Tetragonal Zn4Ga2N from first principles

Zn4Ga2N was modelled from Mg4Ga2N (I41/amd; itself a constructed crystal) by replacing Mg by Zn.

r2SCAN: meta-GGA DFT (VASP), gave the structure
PBEsol: plane-wave DFT (Quantum ESPRESSO), relaxed for itself
PET-MAD-S 1.6: machine-learned potential, relaxed for itself

Computing times, on virtual CPUs of a shared AMD EPYC server
Method | k-points | One run
r2SCAN (VASP) | 7×7×7 | not given
PBEsol (Quantum ESPRESSO) | 7×7×7 | 3.4 min on 16 CPUs
mBEEF (VASP) | 7×7×7 | not given
PET-MAD-S 1.6 | n/a | under 1 s on 1 CPU
One run is the wall time to compute the 14-atom cell from scratch, at fixed geometry with those k-points, plus any analysis of its bands, orbitals and charges, which differs between methods.

A machine-learned potential finds that this structure, once disturbed, distorts and gains at least 71 meV per atom. The density of states is a broadened average over interpolated bands, and can be 20% or more from the value at the Fermi level itself.

Method | Formation energy (eV/atom) | Volume per atom (Å³) | Density of states within 0.4 eV of E_F (states/eV per atom)
r2SCAN | 0.201 | 14.56 | 0.22
PBEsol | 0.193 | 14.26 | 0.25
PET-MAD-S 1.6 | 0.218 | 14.48 | n/a

It has no band gap in r2SCAN.

At 0 K, PET-MAD-S 1.6 finds it unstable, with imaginary vibration at the zone centre (down to 81i cm⁻¹). In r2SCAN it is unstable against its elements.

The crystal is tetragonal (I41/amd). Its primitive cell in fractional coordinates:
a, b, c = 4.166, 4.166, 12.108 Å; α, β, γ = 99.9°, 80.1°, 90°
N 0.25 0.25 0.5
N 0.5 0.5 0
Zn 0.7625 0.2375 0.4751
Zn 0.9875 0.5125 0.0249
Zn 0.5125 0.9875 0.9751
Zn 0.2375 0.7625 0.5249
Zn 0.4082 0.5918 0.1835
Zn 0.3418 0.1582 0.3165
Zn 0.1582 0.3418 0.6835
Zn 0.5918 0.4082 0.8165
Ga 0.9122 0.0878 0.1755
Ga 0.8378 0.6622 0.3245
Ga 0.6622 0.8378 0.6755
Ga 0.0878 0.9122 0.8245